Relaxed structures: I41/amd YPO4(110) on P21/m TiS3(001)

3 cells of YPO4(110) on 5 of TiS3(001), with [001] along [1-10]; the film is strained by +1.0% and −4.2% in the plane and +2.5% along its normal. The learned potential PET-MAD placed the film on the substrate, for up to three pairs of terminations. DFT then relaxed up to 6 Å on each side of the interface, with the rest of the substrate held and the rest of the film rigid, and the same atoms of each slab alone.

The interface (96 O, 24 P, 90 S, 30 Ti and 24 Y atoms), relaxed in r2SCAN+rVV10:
264
Lattice="3.4028 4.9879 0 -10.2085 9.9758 0 0 0 60.48" pbc="T T F"
S 0.845 1.92 7.823
S -2.547 4.876 7.819
S 0.856 4.876 7.819
S -5.961 6.908 7.823
S -2.558 6.908 7.823
S 0.845 6.908 7.823
S -9.353 9.864 7.819
S -5.95 9.864 7.819
S -2.547 9.864 7.819
S -5.961 11.896 7.823
Ti -0.851 0.904 9.319
Ti -4.253 5.892 9.319
Ti -0.851 5.892 9.319
Ti -7.656 10.88 9.319
Ti -4.253 10.88 9.319
S -0.85 3.399 10.219
S -7.656 8.387 10.219
S -4.253 8.387 10.219
S -0.85 8.387 10.219
S -7.656 13.374 10.219
S -5.954 5.888 11.083
S -2.551 5.888 11.083
S 0.852 5.888 11.083
S -9.357 10.876 11.083
S -5.954 10.876 11.083
Ti -2.552 3.394 11.978
Ti 0.851 3.394 11.978
Ti -5.955 8.382 11.978
Ti -2.552 8.382 11.978
Ti -5.955 13.37 11.978
S -0.851 2.369 13.467
S -4.254 4.398 13.495
S -0.851 4.398 13.495
S 2.552 4.398 13.495
S -4.254 7.357 13.467
S -0.851 7.357 13.467
S -7.656 9.386 13.495
S -4.254 9.386 13.495
S -7.656 12.345 13.467
S -4.253 12.345 13.467
S -5.955 6.018 16.529
S -2.552 6.018 16.529
S 0.851 6.018 16.529
S -9.358 11.006 16.529
S -5.955 11.006 16.529
S -2.552 3.06 16.556
S 0.851 3.06 16.556
S -5.955 8.047 16.556
S -2.552 8.047 16.556
S -5.955 13.035 16.556
Ti -0.851 2.034 18.045
Ti -4.253 7.022 18.045
Ti -0.851 7.022 18.045
Ti -7.656 12.01 18.045
Ti -4.254 12.01 18.045
S -4.253 4.531 18.942
S -0.851 4.532 18.942
S 2.552 4.531 18.942
S -7.656 9.519 18.942
S -4.254 9.519 18.942
S 0.851 2.034 19.818
S -5.955 7.022 19.818
S -2.552 7.022 19.818
S 0.851 7.022 19.818
S -5.955 12.009 19.818
Ti -2.552 4.531 20.715
Ti 0.851 4.531 20.715
Ti -9.358 9.519 20.715
Ti -5.955 9.519 20.715
Ti -2.552 9.519 20.715
S -0.851 3.506 22.204
S -4.254 5.535 22.231
S -0.851 5.535 22.231
S 2.552 5.535 22.231
S -7.656 8.494 22.204
S -4.253 8.494 22.204
S -0.851 8.494 22.204
S -7.656 10.523 22.231
S -4.254 10.523 22.231
S -7.656 13.481 22.204
S 0.851 2.167 25.266
S -2.552 4.196 25.293
S 0.851 4.196 25.293
S -5.955 7.155 25.266
S -2.552 7.155 25.266
S 0.851 7.155 25.266
S -9.358 9.184 25.293
S -5.955 9.184 25.293
S -2.552 9.184 25.293
S -5.955 12.143 25.266
Ti -0.851 3.171 26.782
Ti -7.656 8.159 26.782
Ti -4.254 8.159 26.782
Ti -0.851 8.159 26.782
Ti -7.656 13.147 26.782
S -4.251 5.671 27.673
S -0.851 5.677 27.674
S 2.555 5.678 27.666
S -7.657 10.656 27.673
S -4.256 10.666 27.675
S 0.854 3.16 28.548
S -2.552 3.16 28.553
S -5.958 8.143 28.551
S -2.548 8.143 28.551
S -5.956 13.13 28.554
Ti 0.859 5.678 29.439
Ti -2.545 10.646 29.448
Ti -2.553 5.656 29.455
Ti -5.968 10.644 29.451
Ti -9.359 10.654 29.451
S -4.245 4.547 30.793
S -0.819 4.541 30.772
S 2.544 4.557 30.767
S -7.68 9.529 30.804
S -4.268 9.523 30.753
S -0.83 1.578 31.118
S -0.854 6.547 31.134
S -4.252 6.564 31.096
S -7.662 11.547 31.112
S -4.25 11.528 31.132
O 1.299 3.604 33.43
O -2.023 4.493 33.412
O -6.514 8.515 33.396
O -6.425 14.4 33.449
O -1.082 8.645 33.561
O -4.052 9.348 33.577
P 2.535 4.012 34.237
Y 0.827 1.525 34.344
P -3.196 4.037 34.283
P -5.353 8.969 34.281
Y -1.477 6.527 34.375
Y -3.677 11.48 34.375
O 2.312 5.291 35.114
O 0.489 7.715 35.096
O -5.645 10.281 35.088
O -7.465 12.707 35.116
O -3.355 5.285 35.213
O -5.207 7.723 35.217
O -0.483 5.273 35.947
O -4.675 12.723 35.942
O -0.128 2.738 35.956
O -2.396 7.726 36.011
O -8.432 10.272 35.96
O -2.763 10.27 36.016
P -0.309 4.008 36.81
Y -4.279 6.501 36.847
Y 1.393 6.501 36.788
P -8.251 8.998 36.809
Y -6.545 11.488 36.787
P -2.579 8.996 36.858
O -1.56 3.683 37.647
O -6.997 9.317 37.644
O 0.94 4.332 37.65
O -3.824 8.669 37.699
O -1.33 9.318 37.696
O -6.095 13.656 37.651
O -0.422 1.187 38.457
O -2.693 6.17 38.468
O -5.861 6.828 38.47
O -0.196 6.822 38.453
O -4.955 11.164 38.452
O -8.132 11.812 38.458
P 0.827 1.511 39.302
Y -3.146 4.006 39.32
Y 2.526 4.006 39.32
P -1.442 6.5 39.302
Y -5.414 8.994 39.32
P -3.711 11.487 39.302
O 0.657 2.77 40.164
O -1.273 5.241 40.164
O -7.283 7.758 40.164
O -1.612 7.758 40.164
O -9.213 10.229 40.164
O -3.542 10.229 40.164
O -2.179 2.772 40.954
O -4.108 5.243 40.956
O 1.563 5.243 40.956
O -4.447 7.76 40.954
O -6.377 10.231 40.956
O -6.716 12.748 40.954
Y -0.307 4.007 41.798
P -4.28 6.502 41.816
P 1.391 6.502 41.816
Y -8.247 8.995 41.798
Y -2.576 8.995 41.798
P -6.549 11.49 41.816
O -0.766 1.838 42.659
O -5.529 6.177 42.655
O 0.143 6.177 42.655
O -3.034 6.826 42.659
O -7.797 11.165 42.655
O -5.303 11.814 42.659
O 1.28 3.682 43.435
O -1.896 4.33 43.435
O -6.66 8.669 43.435
O -0.989 8.669 43.435
O -4.165 9.318 43.435
O -6.433 14.306 43.435
Y 0.824 1.512 44.294
P -3.143 4.005 44.276
P 2.528 4.005 44.276
Y -1.444 6.5 44.294
P -5.412 8.993 44.276
Y -3.713 11.488 44.294
O -3.313 5.264 45.137
O 2.358 5.264 45.137
O -5.243 7.735 45.137
O 0.428 7.735 45.137
O -5.582 10.252 45.137
O -7.512 12.723 45.137
O -0.138 2.749 45.929
O -0.478 5.266 45.928
O -2.407 7.737 45.929
O -8.418 10.254 45.928
O -2.746 10.254 45.928
O -4.675 12.725 45.929
P -0.31 4.008 46.79
Y -4.277 6.501 46.771
Y 1.394 6.501 46.771
P -8.25 8.996 46.79
P -2.579 8.996 46.79
Y -6.546 11.489 46.771
O -1.556 3.679 47.633
O 0.934 4.335 47.636
O -3.825 8.667 47.633
O -7.006 9.323 47.636
O -1.335 9.323 47.636
O -6.094 13.655 47.633
O -0.423 1.181 48.416
O -2.691 6.169 48.416
O -5.868 6.833 48.414
O -0.196 6.833 48.414
O -4.96 11.157 48.416
O -8.136 11.821 48.414
P 0.826 1.512 49.249
P -1.442 6.5 49.249
P -3.711 11.488 49.249
Y -3.146 4.006 49.296
Y 2.525 4.006 49.296
Y -5.415 8.994 49.296
O 0.637 2.777 50.105
O -1.254 5.234 50.102
O -7.303 7.764 50.105
O -1.631 7.764 50.105
O -9.194 10.222 50.102
O -3.522 10.222 50.102
O -2.26 2.78 50.983
O -4.029 5.233 50.984
O 1.642 5.233 50.984
O -4.529 7.768 50.983
O -6.298 10.221 50.984
O -6.798 12.756 50.983
Y -0.309 4.007 51.691
Y -8.249 8.995 51.691
Y -2.578 8.995 51.691
P -4.279 6.501 51.884
P 1.392 6.501 51.884
P -6.548 11.489 51.884
O -0.79 1.978 52.679
O -5.5 6.036 52.678
O 0.171 6.036 52.678
O -3.059 6.966 52.679
O -7.769 11.024 52.678
O -5.327 11.954 52.679

The strained slab of I41/amd YPO4(110) alone (96 O, 24 P and 24 Y atoms), relaxed in r2SCAN+rVV10:
144
Lattice="3.4028 4.9879 0 -10.2085 9.9758 0 0 0 33.6" pbc="T T F"
O 1.312 3.521 7.174
O -1.926 4.461 7.176
O -6.628 8.509 7.174
O -0.957 8.509 7.175
O -4.194 9.449 7.176
O -6.463 14.437 7.176
P -3.144 3.992 7.974
P 2.528 3.992 7.974
P -5.412 8.979 7.974
Y 0.827 1.498 8.141
Y -1.442 6.486 8.141
Y -3.71 11.473 8.141
O -3.397 5.259 8.87
O 2.274 5.259 8.87
O -5.158 7.712 8.87
O 0.513 7.712 8.87
O -5.666 10.247 8.87
O -7.427 12.7 8.87
O -0.119 2.725 9.737
O -0.496 5.259 9.738
O -2.388 7.713 9.738
O -8.436 10.247 9.738
O -2.765 10.247 9.738
O -4.656 12.701 9.737
P -0.308 3.992 10.592
Y -4.277 6.486 10.552
Y 1.394 6.486 10.551
P -8.248 8.98 10.592
P -2.576 8.98 10.593
Y -6.546 11.474 10.551
O -1.556 3.661 11.428
O 0.94 4.323 11.428
O -3.824 8.649 11.428
O -7 9.311 11.428
O -1.329 9.311 11.428
O -6.093 13.637 11.428
O -0.42 1.171 12.213
O -2.689 6.159 12.213
O -5.864 6.813 12.213
O -0.193 6.813 12.213
O -4.958 11.147 12.213
O -8.133 11.8 12.213
P 0.828 1.498 13.057
Y -3.145 3.992 13.075
Y 2.527 3.992 13.075
P -1.441 6.486 13.057
Y -5.413 8.98 13.075
P -3.709 11.474 13.057
O 0.658 2.756 13.918
O -1.272 5.228 13.919
O -7.282 7.744 13.918
O -1.611 7.744 13.918
O -9.212 10.216 13.919
O -3.541 10.216 13.919
O -2.178 2.758 14.709
O -4.107 5.229 14.711
O 1.564 5.229 14.711
O -4.447 7.746 14.709
O -6.376 10.217 14.711
O -6.715 12.734 14.709
Y -0.306 3.993 15.552
P -4.279 6.488 15.571
P 1.392 6.488 15.571
Y -8.246 8.981 15.552
Y -2.575 8.981 15.552
P -6.548 11.476 15.571
O -0.765 1.825 16.414
O -5.528 6.163 16.41
O 0.144 6.163 16.41
O -3.033 6.813 16.414
O -7.796 11.151 16.41
O -5.302 11.801 16.414
O 1.281 3.668 17.19
O -1.895 4.317 17.19
O -6.659 8.656 17.19
O -0.988 8.656 17.19
O -4.164 9.305 17.19
O -6.432 14.292 17.19
Y 0.825 1.498 18.048
P -3.142 3.992 18.03
P 2.529 3.992 18.03
Y -1.443 6.486 18.048
P -5.411 8.98 18.03
Y -3.712 11.474 18.048
O -3.312 5.25 18.892
O 2.359 5.25 18.892
O -5.242 7.722 18.892
O 0.429 7.722 18.892
O -5.581 10.238 18.892
O -7.511 12.71 18.892
O -0.137 2.735 19.684
O -0.476 5.252 19.682
O -2.406 7.723 19.684
O -8.417 10.24 19.682
O -2.745 10.24 19.682
O -4.674 12.711 19.684
P -0.309 3.994 20.544
Y -4.276 6.487 20.526
Y 1.395 6.487 20.526
P -8.249 8.982 20.544
P -2.578 8.982 20.544
Y -6.545 11.475 20.526
O -1.556 3.666 21.387
O 0.935 4.321 21.391
O -3.824 8.654 21.387
O -7.005 9.309 21.391
O -1.334 9.309 21.391
O -6.093 13.642 21.387
O -0.422 1.167 22.171
O -2.69 6.155 22.171
O -5.867 6.819 22.168
O -0.196 6.819 22.168
O -4.959 11.143 22.171
O -8.135 11.807 22.168
P 0.827 1.498 23.003
P -1.441 6.486 23.003
P -3.71 11.474 23.003
Y -3.145 3.992 23.05
Y 2.526 3.992 23.05
Y -5.414 8.98 23.05
O 0.638 2.763 23.859
O -1.253 5.22 23.857
O -7.301 7.751 23.859
O -1.63 7.751 23.859
O -9.193 10.208 23.857
O -3.521 10.208 23.857
O -2.259 2.767 24.737
O -4.028 5.22 24.738
O 1.643 5.22 24.738
O -4.528 7.755 24.737
O -6.297 10.208 24.738
O -6.797 12.743 24.737
Y -0.308 3.993 25.446
Y -8.248 8.981 25.446
Y -2.577 8.981 25.446
P -4.278 6.488 25.638
P 1.393 6.488 25.638
P -6.547 11.476 25.638
O -0.789 1.964 26.434
O -5.499 6.022 26.433
O 0.172 6.022 26.433
O -3.058 6.952 26.434
O -7.768 11.01 26.433
O -5.326 11.94 26.434
